Relaxed surfaces of HfZr2 (Cmcm)

Miller indices refer to the conventional cell with roughly a = 3.2 Å, b = 16.8 Å, c = 5.1 Å. A slab's termination, or an adsorbate's site, needn't be the most stable one. Unless it was free, the lattice is the bulk crystal's, which may come from another functional.

A (131) slab (6 Hf and 12 Zr atoms), relaxed in r2SCAN:
18
Lattice="6.0471 0 0 2.5912 9.3404 0 0 0 20.3261" pbc="T T F"
Zr 1.495 2.954 7.595
Zr 2.405 6.103 7.563
Hf 3.234 9.166 7.64
Zr 3.577 0.719 8.014
Zr 5.308 6.883 7.989
Hf 4.413 3.806 8.063
Zr 5.868 1.747 9.893
Zr 6.748 4.854 9.882
Hf 7.575 7.979 9.9
Hf 2.79 2.559 10.426
Zr 3.618 5.685 10.444
Zr 4.498 8.792 10.433
Zr 4.197 0.479 12.312
Zr 5.057 3.655 12.337
Hf 5.952 6.733 12.264
Hf 1.084 1.373 12.686
Zr 2.824 7.585 12.732
Zr 1.914 4.436 12.763

A (131) slab with H added as an adsorbate (1 H, 6 Hf and 12 Zr atoms), relaxed in r2SCAN with the first 9 atoms held:
19
Lattice="6.0471 0 0 2.5912 9.3404 0 0 0 20.3261" pbc="T T F"
Zr 1.495 2.954 6.345
Zr 2.405 6.103 6.313
Hf 3.234 9.166 6.39
Zr 5.308 6.883 6.739
Zr 3.577 0.719 6.764
Hf 4.413 3.806 6.813
Zr 5.868 1.747 8.643
Zr 6.748 4.854 8.632
Hf 7.575 7.979 8.65
Hf 2.79 2.594 9.202
Zr 3.634 5.722 9.178
Zr 4.511 8.828 9.169
Zr 4.179 0.456 11.037
Hf 5.959 6.757 10.994
Zr 5.086 3.682 11.069
Hf 1.113 1.403 11.439
Zr 1.997 4.483 11.517
Zr 2.849 7.631 11.484
H 6.7 3.147 12.456

A (131) slab with H added as an adsorbate (1 H, 6 Hf and 12 Zr atoms), relaxed in r2SCAN with the first 9 atoms held:
19
Lattice="6.0471 0 0 2.5912 9.3404 0 0 0 20.3261" pbc="T T F"
Zr 1.495 2.954 6.345
Zr 2.405 6.103 6.313
Hf 3.234 9.166 6.39
Zr 5.308 6.883 6.739
Zr 3.577 0.719 6.764
Hf 4.413 3.806 6.813
Zr 5.868 1.747 8.643
Zr 6.748 4.854 8.632
Hf 7.575 7.979 8.65
Hf 2.825 2.564 9.183
Zr 3.643 5.696 9.162
Zr 4.484 8.781 9.194
Hf 5.93 6.765 11.029
Zr 4.282 0.524 11.099
Zr 5.082 3.553 11.141
Hf 1.122 1.387 11.491
Zr 1.95 4.462 11.463
Zr 2.813 7.568 11.455
H 5.336 1.855 12.366
